Relaxed crystal structures

BiNiO3 (R3), relaxed in HSE06:
{"group": "R3", "cell": {"a": 5.456, "c": 13.35}, "sites": [["Bi", "3a", 0, 0, 0], ["Bi", "3a", 0, 0, 0.4969], ["Ni", "3a", 0, 0, 0.2267], ["Ni", "3a", 0, 0, 0.7177], ["O", "9b", 0.1079, 0.7732, 0.7909], ["O", "9b", 0.1189, 0.3663, 0.2968]]}

NaBiTiReO6 (R3), relaxed in HSE06:
{"group": "R3", "cell": {"a": 5.552, "c": 13.477}, "sites": [["Bi", "3a", 0, 0, 0], ["Na", "3a", 0, 0, 0.4778], ["Ti", "3a", 0, 0, 0.2262], ["Re", "3a", 0, 0, 0.7149], ["O", "9b", 0.1167, 0.762, 0.7882], ["O", "9b", 0.1068, 0.3278, 0.2962]]}

NaBiCuTaO6 (R3), relaxed in HSE06:
{"group": "R3", "cell": {"a": 5.499, "c": 13.71}, "sites": [["Bi", "3a", 0, 0, 0], ["Na", "3a", 0, 0, 0.4825], ["Ta", "3a", 0, 0, 0.2239], ["Cu", "3a", 0, 0, 0.7162], ["O", "9b", 0.1141, 0.7609, 0.7866], ["O", "9b", 0.1105, 0.3356, 0.2946]]}

Bi2CuGaO6 (R3), relaxed in HSE06:
{"group": "R3", "cell": {"a": 5.511, "c": 13.696}, "sites": [["Bi", "3a", 0, 0, 0], ["Bi", "3a", 0, 0, 0.499], ["Ga", "3a", 0, 0, 0.2226], ["Cu", "3a", 0, 0, 0.7178], ["O", "9b", 0.115, 0.7628, 0.7871], ["O", "9b", 0.115, 0.3513, 0.287]]}

LiBaBiIrO6 (Cm), relaxed in HSE06:
{"group": "Cm", "cell": {"a": 9.645, "b": 5.801, "c": 6.266, "beta": 127.45}, "sites": [["Li", "2a", 0, 0, 0], ["Ba", "2a", 0.2633, 0, 0.7033], ["Bi", "2a", 0.7716, 0, 0.3156], ["Ir", "2a", 0.4891, 0, 0.3877], ["O", "2a", 0.2531, 0, 0.1291], ["O", "2a", 0.7513, 0, 0.6409], ["O", "4b", 0.0285, 0.2727, 0.204], ["O", "4b", 0.4744, 0.2368, 0.5872]]}

NaBiMgIrO6 (R3), relaxed in HSE06:
{"group": "R3", "cell": {"a": 5.483, "c": 13.796}, "sites": [["Bi", "3a", 0, 0, 0], ["Na", "3a", 0, 0, 0.4835], ["Mg", "3a", 0, 0, 0.2216], ["Ir", "3a", 0, 0, 0.7125], ["O", "9b", 0.0967, 0.7617, 0.7856], ["O", "9b", 0.0964, 0.3517, 0.2988]]}

BiScIrO6 (R3), relaxed in HSE06:
{"group": "R3", "cell": {"a": 5.483, "c": 14.098}, "sites": [["Bi", "3a", 0, 0, 0], ["Sc", "3a", 0, 0, 0.2196], ["Ir", "3a", 0, 0, 0.7111], ["O", "9b", 0.1166, 0.7811, 0.7828], ["O", "9b", 0.1061, 0.3483, 0.2995]]}

BiVTcO6 (P1), relaxed in HSE06:
{"group": "P1", "cell": {"a": 5.284, "b": 5.627, "c": 5.732, "alpha": 106.77, "beta": 103.73, "gamma": 115.81}, "sites": [["Bi", "1a", 0, 0, 0], ["V", "1a", 0.5174, 0.1948, 0.647], ["Tc", "1a", 0.6353, 0.6787, 0.3021], ["O", "1a", 0.134, 0.9564, 0.4527], ["O", "1a", 0.2076, 0.4532, 0.1896], ["O", "1a", 0.5862, 0.3725, 0.9684], ["O", "1a", 0.6343, 0.9015, 0.1134], ["O", "1a", 0.6593, 0.4431, 0.5317], ["O", "1a", 0.698, 0.9889, 0.6389]]}

BiTiOsO6 (P1), relaxed in HSE06:
{"group": "P1", "cell": {"a": 5.363, "b": 5.743, "c": 5.682, "alpha": 106.83, "beta": 102.76, "gamma": 117.8}, "sites": [["Bi", "1a", 0, 0, 0], ["Ti", "1a", 0.5213, 0.1999, 0.6498], ["Os", "1a", 0.6426, 0.6835, 0.3126], ["O", "1a", 0.1121, 0.9445, 0.4431], ["O", "1a", 0.2158, 0.46, 0.1998], ["O", "1a", 0.5946, 0.3905, 0.9942], ["O", "1a", 0.6334, 0.8983, 0.12], ["O", "1a", 0.6717, 0.4742, 0.5338], ["O", "1a", 0.7069, 0.989, 0.6438]]}

NaOsWO6 (R3), relaxed in HSE06:
{"group": "R3", "cell": {"a": 5.364, "c": 13.158}, "sites": [["Na", "3a", 0, 0, 0], ["W", "3a", 0, 0, 0.2499], ["Os", "3a", 0, 0, 0.75], ["O", "9b", 0.1464, 0.8113, 0.8337], ["O", "9b", 0.1413, 0.3316, 0.3329]]}

BiNbReO6 (R3), relaxed in HSE06:
{"group": "R3", "cell": {"a": 5.631, "c": 13.726}, "sites": [["Bi", "3a", 0, 0, 0], ["Nb", "3a", 0, 0, 0.2208], ["Re", "3a", 0, 0, 0.7058], ["O", "9b", 0.1676, 0.8146, 0.7792], ["O", "9b", 0.155, 0.3307, 0.2894]]}

BiOsWO7 (P21), relaxed in HSE06:
{"group": "P2_1", "cell": {"a": 5.343, "b": 5.373, "c": 10.17, "beta": 105.66}, "sites": [["Bi", "2a", 0.2661, 0.96, 0.0134], ["W", "2a", 0.3709, 0.521, 0.2475], ["Os", "2a", 0.1284, 0.5261, 0.7699], ["O", "2a", 0.312, 0.5549, -0.0155], ["O", "2a", 0.396, 0.5242, 0.4147], ["O", "2a", 0.992, 0.5002, 0.6007], ["O", "2a", 0.073, 0.7439, 0.1712], ["O", "2a", 0.877, 0.7531, 0.8226], ["O", "2a", 0.5549, 0.8181, 0.2111], ["O", "2a", 0.3588, 0.823, 0.7684]]}

BiNbReO6 (R3), relaxed in r2SCANh:
{"group": "R3", "cell": {"a": 5.62, "c": 13.653}, "sites": [["Bi", "3a", 0, 0, 0], ["Nb", "3a", 0, 0, 0.2226], ["Re", "3a", 0, 0, 0.7092], ["O", "9b", 0.1481, 0.7949, 0.7821], ["O", "9b", 0.1321, 0.3308, 0.2926]]}

BiNbReO6 (P21/c), relaxed in HSE06:
{"group": "P2_1/n", "cell": {"a": 5.474, "b": 10.804, "c": 7.591, "beta": 89.17}, "sites": [["Bi", "4e", 0.0628, 0.4565, 0.2328], ["Re", "4e", 0.546, 0.3856, 0.4996], ["Nb", "4e", 0.5548, 0.3481, 0.9975], ["O", "4e", 0.8492, 0.2825, 0.4496], ["O", "4e", 0.8574, 0.273, 0.0466], ["O", "4e", 0.7702, 0.5298, 0.4618], ["O", "4e", 0.7352, 0.522, 0.0344], ["O", "4e", 0.342, 0.6141, 0.2516], ["O", "4e", 0.4528, 0.3648, 0.2478]]}

BiNbReO6 (Pna21), relaxed in HSE06:
{"group": "Pna2_1", "cell": {"a": 11.319, "b": 5.397, "c": 7.614}, "sites": [["Bi", "4a", 0.462, 0.0759, 0.26], ["Re", "4a", 0.3667, 0.55, 0.5143], ["Nb", "4a", 0.3522, 0.5583, 1.0118], ["O", "4a", 0.2752, 0.858, 0.462], ["O", "4a", 0.2821, 0.863, 0.0668], ["O", "4a", 0.5214, 0.7308, 0.4836], ["O", "4a", 0.5222, 0.7369, 0.044], ["O", "4a", 0.6173, 0.3362, 0.2635], ["O", "4a", 0.3619, 0.4457, 0.2615]]}

BiNbReO6 (Pc), relaxed in HSE06:
{"group": "Pc", "cell": {"a": 5.557, "b": 5.614, "c": 9.612, "beta": 124.14}, "sites": [["Bi", "2a", 0, 0.1698, 0], ["Nb", "2a", 0.1871, 0.2817, 0.7457], ["Re", "2a", 0.6823, 0.253, 0.244], ["O", "2a", 0.3883, 0.0262, 0.2327], ["O", "2a", 0.3978, 0.2503, 0.9941], ["O", "2a", 0.4533, 0.4805, 0.7474], ["O", "2a", 0.9129, 0.0298, 0.7583], ["O", "2a", 0.935, 0.2206, 0.4956], ["O", "2a", 0.9488, 0.4761, 0.239]]}

BiNbReO6 (P-1), relaxed in HSE06:
{"group": "P-1", "cell": {"a": 4.93, "b": 5.58, "c": 8.648, "alpha": 90.09, "beta": 106.53, "gamma": 90.06}, "sites": [["Bi", "2i", 0.2173, 0.2408, 0.4963], ["Nb", "2i", 0.1177, 0.634, 0.1645], ["Re", "2i", 0.4325, 0.8763, 0.8681], ["O", "2i", 0.0268, 0.59, 0.3661], ["O", "2i", 0.158, 0.9178, 0.6442], ["O", "2i", 0.1641, 0.6505, 0.9422], ["O", "2i", 0.2506, 0.167, 0.9304], ["O", "2i", 0.3377, 0.9095, 0.2261], ["O", "2i", 0.404, 0.3995, 0.2251]]}
